Relaxed structures from a DFT study of an O vacancy near the interface of amorphous HfO2 on amorphous InGaZnO4

They can include metastable forms and reference structures, such as a clean host or a free molecule. Learned potentials proposed many of the starting structures, and made any amorphous part.

A periodic cell (Ga20Hf40In20O159Zn20), relaxed in HSE06:
259
Lattice="11 0 0 0 11 0 0 0 26.3517" pbc="T T T"
O 7.92 1.073 0.067
O 6.065 8.411 0.122
In 1.704 9.32 0.268
O 4.358 5.725 0.429
O 5.207 0.085 0.493
Ga 0.843 4.322 0.72
O 3.424 8.278 0.67
In 9.608 2.078 0.938
O 10.388 5.609 0.909
Zn 5.237 2.024 1.005
O 0.176 7.965 1.149
O 7.704 9.767 1.515
Zn 6.999 7.482 1.602
O 7.195 5.412 1.672
In 4.848 9.547 1.805
In 1.893 1.02 1.917
O 0.727 10.276 1.906
O 0.735 2.802 1.975
O 1.842 5.345 1.986
In 9.696 9.435 1.972
Zn 7.277 0.572 2.068
O 3.647 2.136 2.205
In 3.633 6.596 2.192
Ga 8.994 5.508 2.268
O 6.59 2.382 2.403
O 8.77 7.425 2.429
Ga 0.646 6.742 2.478
O 9.238 3.658 2.641
O 9.245 0.868 2.712
O 5.356 7.732 2.768
O 3.218 10.438 2.817
Zn 2.974 3.774 2.891
Zn 6.22 4.199 2.906
O 1.98 7.812 3.128
O 5.882 10.781 3.412
O 4.524 4.881 3.462
Ga 1.663 9.612 3.578
Zn 4.286 0.917 3.691
O 10.492 5.893 3.67
Zn 8.171 2.423 3.845
In 0.109 3.813 3.792
O 10.292 9.227 4.036
O 1.222 0.6 4.118
O 7.648 5.894 4.5
In 10.194 0.341 4.613
O 2.005 3.973 4.572
In 5.821 7.103 4.698
In 9.174 7.477 4.744
O 3.707 6.816 4.927
Ga 6.854 10.299 4.874
O 6.796 3.208 5.046
O 7.294 8.563 5.057
O 10.196 2.605 5.185
O 8.183 0.591 5.268
O 3.767 1.704 5.375
O 2.127 9.464 5.424
In 3.627 4.817 5.543
Ga 7.25 4.754 5.899
In 2.046 0.674 6.083
Zn 5.46 2.11 6.057
Ga 3.021 8.003 6.083
O 5.969 0.038 6.332
O 5.63 5.574 6.302
O 10.967 10.73 6.518
O 4.708 8.458 6.767
Zn 0.547 8.908 6.788
Ga 10.597 3.06 6.93
Ga 7.734 0.936 7.097
O 1.714 7.4 7.232
O 0.026 4.79 7.336
Ga 9.723 6.19 7.347
O 8.317 4.858 7.388
Ga 4.856 10.132 7.491
O 0.984 1.938 7.584
O 3.246 4.549 7.559
O 6.468 2.205 7.713
Zn 5.552 6.944 7.708
O 3.123 10.74 7.714
O 9.187 2.142 7.764
Zn 1.661 5.604 8.076
O 8.467 10.56 8.078
In 10.385 0.393 8.449
O 7.162 7.295 8.686
O 0.613 9.537 8.835
In 7.788 3.46 8.915
O 5.74 10.414 9.049
Zn 2.001 2.295 9.153
Ga 4.169 4.558 9.244
O 10.248 6.678 9.216
O 4.49 6.452 9.252
In 7.544 9.194 9.281
Ga 2.376 10.038 9.283
Zn 5.487 1.404 9.443
O 3.909 2.707 9.534
O 6.083 4.488 9.988
Ga 10.888 8.296 10.025
O 3.619 8.925 10.02
O 2.365 5.422 10.079
O 2.125 0.508 10.284
O 7.162 1.972 10.289
O 10.079 0.908 10.402
In 6.313 6.599 10.54
Ga 3.144 7.148 10.541
O 9.019 3.961 10.571
O 9.281 9.003 10.581
Ga 9.617 5.697 10.684
O 1.323 2.789 10.93
O 1.375 7.905 11.053
O 6.474 8.782 11.09
Ga 4.913 9.856 11.11
O 5.003 0.689 11.285
In 8.316 0.701 11.381
Zn 0.63 0.632 11.568
In 3.361 1.879 11.561
Ga 1.673 4.444 11.613
O 8.18 6.433 11.561
Zn 6.751 3.367 11.69
O 10.971 5.25 11.865
O 4.528 6.747 11.858
O 3.457 3.95 12.132
In 9.863 3.276 12.445
In 8.581 8.445 12.514
O 0.297 9.973 12.57
O 4.25 9.445 12.799
O 7.923 2.193 12.893
Ga 4.441 5.244 12.883
Ga 1.04 8.339 12.943
O 8.083 10.512 13.004
O 6.16 4.54 13.137
O 10.758 1.592 13.186
O 2.627 1.053 13.312
O 1.998 6.721 13.434
O 10.378 7.512 13.356
Zn 5.535 8.293 13.512
O 1.134 3.941 13.571
Zn 7.747 5.793 13.689
O 7.231 7.628 13.802
Zn 10.272 10.737 13.948
O 9.383 4.627 13.974
Hf 0.209 5.755 14.114
Zn 3.254 10.355 14.139
Hf 1.413 2.15 14.459
Hf 7.42 0.99 14.627
O 4.247 5.538 14.708
O 1.847 8.877 14.735
O 5.651 2.278 15.081
Hf 2.98 7.168 15.258
O 4.721 8.222 15.337
Hf 5.656 4.257 15.402
O 8.961 10.904 15.379
O 0.665 0.335 15.506
O 8.434 2.37 15.714
O 7.339 5.197 15.651
O 6.09 10.848 15.726
O 2.866 2.634 15.843
O 1.637 5.698 15.806
O 0.091 2.805 15.933
O 10.195 6.024 15.905
O 3.343 10.76 16.052
Hf 9.179 4.285 16.185
Hf 4.522 1.276 16.529
Hf 9.999 1.167 16.566
Hf 1.315 9.754 16.712
Hf 5.846 9.052 16.788
O 7.518 8.053 16.938
O 2.405 7.874 17.133
O 10.81 8.269 17.131
O 5.389 4.297 17.339
Hf 0.596 6.419 17.433
Hf 1.76 3.355 17.483
O 10.882 4.349 17.649
O 10.486 10.613 17.803
O 5.101 7.424 17.923
O 5.849 1.479 18.046
O 8.307 4.63 17.95
Hf 9.047 8.758 18.138
Hf 6.745 6.117 18.168
O 9.333 1.976 18.294
O 3.473 2.29 18.26
O 2.26 10.273 18.353
O 2.1 5.156 18.543
O 5.103 9.934 18.523
O 7.96 10.403 18.554
O 1.034 1.99 18.666
Hf 3.545 8.511 19.019
Hf 5.22 3.219 19.158
O 8.129 7.194 19.21
Hf 9.83 3.764 19.294
O 10.589 6.148 19.317
Hf 9.682 0.404 19.64
Hf 6.316 0.258 19.749
Hf 2.561 0.847 19.688
O 5.837 5.296 19.706
O 1.671 7.779 19.693
O 9.99 9.003 19.961
O 6.838 2.508 20.18
O 4.558 1.275 20.375
Hf 1.375 5.773 20.366
O 8.633 4.763 20.524
O 0.534 0.176 20.615
O 3 9.928 20.619
O 9.719 2.186 20.737
O 0.414 4.041 20.723
O 4.261 7.6 20.662
O 4.178 3.826 20.8
O 8.114 0.165 20.919
Hf 9.258 6.663 20.912
Hf 0.801 9.129 21.039
O 2.276 2.002 21.393
O 5.995 9.92 21.442
Hf 4.667 5.721 21.598
Hf 7.529 3.554 21.747
O 0.159 7.027 21.743
Hf 0.382 2.234 21.872
O 7.932 7.82 21.871
O 2.543 5.926 21.978
Hf 4.129 2.33 22.329
O 6.505 5.214 22.288
Hf 4.192 9.224 22.255
Hf 7.908 9.77 22.386
O 2.084 8.684 22.603
O 10.085 9.548 22.575
O 8.941 5.609 22.846
O 4.05 0.227 22.854
O 6.171 2.431 22.896
O 5.086 7.384 23.087
O 8.746 2.861 23.214
O 4.142 4.278 23.218
Hf 1.538 6.957 23.443
O 0.601 0.815 23.456
O 0.413 3.385 23.53
Hf 7.246 6.725 23.563
O 8.519 0.106 24.017
O 7.234 8.771 24.104
O 3.251 2.103 24.312
Hf 9.688 4.407 24.323
Hf 10.407 10.397 24.376
O 3.982 9.268 24.504
O 6.131 0.318 24.6
Hf 7.35 1.978 24.559
O 0.1 6.01 24.586
O 2.959 6.345 24.693
Hf 4.136 0.234 24.882
O 5.89 5.862 24.894
O 0.635 8.62 24.906
Hf 1.197 2.057 25
Hf 3.976 4.356 25.181
O 8.505 6.376 25.238
Hf 4.582 7.426 25.319
O 8.185 3.642 25.503
O 5.531 3.096 25.767
Hf 7.304 10.015 25.785
O 10.825 0.775 25.931
O 10.699 3.318 25.936
Hf 10.167 7.266 25.852
O 9.307 9.218 25.858
O 2.226 3.695 26.002
O 2.392 0.356 26.144
Zn 6.816 4.799 26.239

A periodic cell (Ga20Hf40In20O159Zn20, charge +1, net moment 1 μB), relaxed in HSE06:
259
Lattice="11 0 0 0 11 0 0 0 26.3517" pbc="T T T"
O 7.87 1.049 0.041
O 6.051 8.428 0.086
In 1.713 9.335 0.227
O 4.371 5.734 0.419
O 5.172 0.1 0.455
O 3.423 8.29 0.646
Ga 0.881 4.354 0.71
In 9.513 2.18 0.854
O 10.401 5.634 0.891
Zn 5.208 2.034 0.959
O 0.2 7.993 1.106
O 7.665 9.782 1.505
O 7.2 5.466 1.619
Zn 6.991 7.533 1.574
In 9.705 9.546 1.84
In 4.819 9.579 1.786
O 0.726 10.328 1.825
In 1.876 1.061 1.888
Zn 7.249 0.599 2.029
O 0.791 2.877 1.993
O 1.851 5.397 1.968
O 3.646 2.164 2.179
Ga 8.993 5.536 2.228
In 3.623 6.629 2.169
O 6.597 2.448 2.308
O 8.794 7.473 2.327
Ga 0.644 6.783 2.448
O 9.215 0.935 2.646
O 9.235 3.696 2.609
Zn 6.142 4.254 2.735
O 5.345 7.769 2.739
O 3.188 10.462 2.787
Zn 2.936 3.792 2.873
O 1.968 7.853 3.111
O 4.504 4.909 3.425
O 5.854 10.846 3.374
Ga 1.608 9.645 3.543
O 10.477 5.934 3.635
Zn 4.233 0.938 3.67
Zn 8.12 2.467 3.754
In 0.099 3.86 3.779
O 10.335 9.323 3.902
O 1.212 0.62 4.085
O 7.635 5.962 4.397
In 9.142 7.599 4.52
In 10.177 0.399 4.554
O 1.995 4.014 4.575
In 5.787 7.151 4.674
Ga 6.83 10.335 4.818
O 3.683 6.842 4.905
O 6.782 3.171 5.026
O 7.269 8.601 4.995
O 8.173 0.586 5.236
O 10.217 2.612 5.154
O 3.742 1.705 5.367
O 2.119 9.49 5.401
In 3.63 4.839 5.515
Ga 7.223 4.783 5.729
Zn 5.447 2.09 6.024
In 2.037 0.648 6.059
Ga 3.007 8.031 6.064
O 5.622 5.59 6.242
O 5.965 0.019 6.315
O 10.934 10.73 6.476
Zn 0.49 8.901 6.715
O 4.707 8.435 6.776
Ga 10.6 2.986 6.905
Ga 7.731 0.897 7.065
O 8.209 4.814 7.24
O 1.685 7.431 7.205
O 0.042 4.722 7.366
O 3.244 4.568 7.549
Ga 4.868 10.115 7.485
O 0.982 1.893 7.592
O 6.406 2.12 7.722
O 9.149 2.109 7.715
Zn 5.56 6.905 7.705
O 3.142 10.741 7.703
Zn 1.681 5.645 7.995
Ga 9.611 5.553 8.148
O 8.447 10.534 8.09
In 10.366 0.384 8.415
O 7.185 7.222 8.716
In 7.601 3.465 8.818
O 0.614 9.581 8.848
O 5.741 10.379 9.064
Zn 1.996 2.254 9.162
Ga 4.109 4.556 9.26
O 4.466 6.445 9.251
In 7.54 9.149 9.282
Ga 2.394 10.037 9.257
O 10.29 6.81 9.367
Zn 5.5 1.382 9.459
O 3.898 2.7 9.548
O 9.19 4.471 9.658
O 6.019 4.475 10.028
O 3.615 8.909 10.012
O 2.342 5.404 10.119
Ga 10.906 8.435 10.114
O 2.164 0.475 10.31
O 7.195 2.063 10.329
O 10.099 0.917 10.38
In 6.276 6.571 10.56
Ga 3.13 7.143 10.553
O 9.239 9.036 10.642
Ga 9.599 5.809 10.835
O 1.343 2.733 10.955
O 1.381 7.897 11.093
O 6.465 8.731 11.096
Ga 4.921 9.846 11.088
O 5.048 0.69 11.287
In 8.36 0.739 11.375
Zn 0.64 0.615 11.556
In 3.372 1.85 11.567
Ga 1.647 4.393 11.621
Zn 6.65 3.339 11.747
O 8.1 6.354 11.681
O 10.846 5.04 11.907
O 4.5 6.726 11.878
O 3.408 3.915 12.208
O 0.242 9.915 12.534
In 8.535 8.494 12.559
In 9.949 3.232 12.79
O 4.239 9.435 12.769
O 8.034 2.282 12.858
Ga 4.393 5.233 12.914
Ga 1.038 8.306 12.961
O 7.951 10.576 12.988
O 10.841 1.489 13.232
O 6.119 4.53 13.172
O 2.682 1.024 13.332
O 10.36 7.453 13.318
O 1.968 6.665 13.456
Zn 5.515 8.293 13.503
O 1.058 3.894 13.636
Zn 7.693 5.829 13.773
O 7.222 7.682 13.868
Zn 10.382 10.684 14.014
O 9.34 4.684 14.095
Hf 0.198 5.756 14.206
Zn 3.296 10.319 14.156
Hf 1.5 2.099 14.515
Hf 7.437 0.95 14.632
O 4.227 5.533 14.737
O 1.833 8.856 14.721
O 5.687 2.258 15.075
Hf 2.975 7.155 15.275
O 4.696 8.231 15.322
Hf 5.625 4.235 15.427
O 9.004 10.89 15.358
O 0.71 0.319 15.527
O 8.481 2.368 15.69
O 7.294 5.207 15.718
O 6.133 10.832 15.729
O 1.622 5.69 15.84
O 2.928 2.663 15.852
O 0.146 2.779 15.959
O 10.182 6.041 15.976
O 3.373 10.754 16.052
Hf 9.159 4.289 16.253
Hf 4.55 1.268 16.538
Hf 10.023 1.17 16.579
Hf 1.312 9.731 16.739
Hf 5.842 9.033 16.785
O 7.514 8.043 16.939
O 2.408 7.868 17.134
O 10.817 8.267 17.149
O 5.344 4.255 17.35
Hf 1.768 3.354 17.503
Hf 0.604 6.421 17.49
O 10.875 4.336 17.665
O 10.5 10.61 17.802
O 5.093 7.405 17.906
O 5.863 1.465 18.044
O 8.283 4.609 17.997
Hf 9.039 8.746 18.143
Hf 6.743 6.11 18.171
O 9.34 1.975 18.294
O 3.471 2.257 18.257
O 2.264 10.263 18.352
O 5.109 9.918 18.514
O 7.969 10.398 18.549
O 2.1 5.145 18.562
O 1.035 1.991 18.68
Hf 3.55 8.499 19.021
Hf 5.212 3.201 19.166
O 8.127 7.18 19.207
Hf 9.841 3.756 19.327
O 10.585 6.126 19.336
Hf 9.683 0.395 19.64
Hf 2.568 0.838 19.688
O 5.839 5.279 19.705
O 1.662 7.76 19.671
Hf 6.32 0.248 19.75
O 9.988 8.992 19.959
O 6.84 2.493 20.169
O 4.562 1.272 20.367
Hf 1.38 5.763 20.393
O 0.536 0.165 20.61
O 8.647 4.755 20.556
O 3.005 9.914 20.605
O 0.425 4.028 20.732
O 4.261 7.587 20.656
O 9.719 2.174 20.751
O 4.162 3.827 20.793
O 8.113 0.165 20.909
Hf 9.257 6.665 20.928
Hf 0.8 9.121 21.033
O 2.279 1.995 21.378
O 5.992 9.921 21.433
Hf 4.668 5.716 21.598
Hf 7.503 3.548 21.736
O 0.166 7.029 21.743
Hf 0.392 2.215 21.868
O 7.915 7.826 21.852
O 2.547 5.935 21.991
Hf 4.189 9.223 22.248
Hf 4.12 2.331 22.322
O 6.511 5.218 22.282
Hf 7.907 9.776 22.379
O 2.083 8.689 22.589
O 10.078 9.558 22.561
O 4.034 0.222 22.83
O 6.149 2.419 22.872
O 8.96 5.656 22.862
O 5.093 7.394 23.082
O 8.685 2.913 23.244
O 4.149 4.288 23.206
O 0.614 0.813 23.448
O 0.389 3.382 23.515
Hf 1.535 6.974 23.453
Hf 7.25 6.735 23.55
O 8.51 0.115 23.998
O 7.265 8.764 24.099
O 3.251 2.11 24.285
Hf 9.7 4.412 24.328
Hf 10.396 10.423 24.362
O 3.958 9.267 24.488
O 6.114 0.304 24.559
Hf 7.295 1.99 24.566
O 0.097 6.021 24.585
O 2.957 6.347 24.689
Hf 4.115 0.236 24.854
O 5.888 5.853 24.87
O 0.618 8.632 24.878
Hf 1.199 2.071 24.997
Hf 4.004 4.368 25.17
O 8.492 6.341 25.255
Hf 4.58 7.431 25.305
O 8.262 3.578 25.606
O 5.568 3.079 25.703
Hf 10.159 7.274 25.848
Hf 7.281 10.026 25.764
O 10.775 0.829 25.901
O 10.75 3.361 25.928
O 9.307 9.246 25.874
O 2.263 3.696 25.997
O 2.365 0.384 26.099
Zn 6.907 4.852 26.178
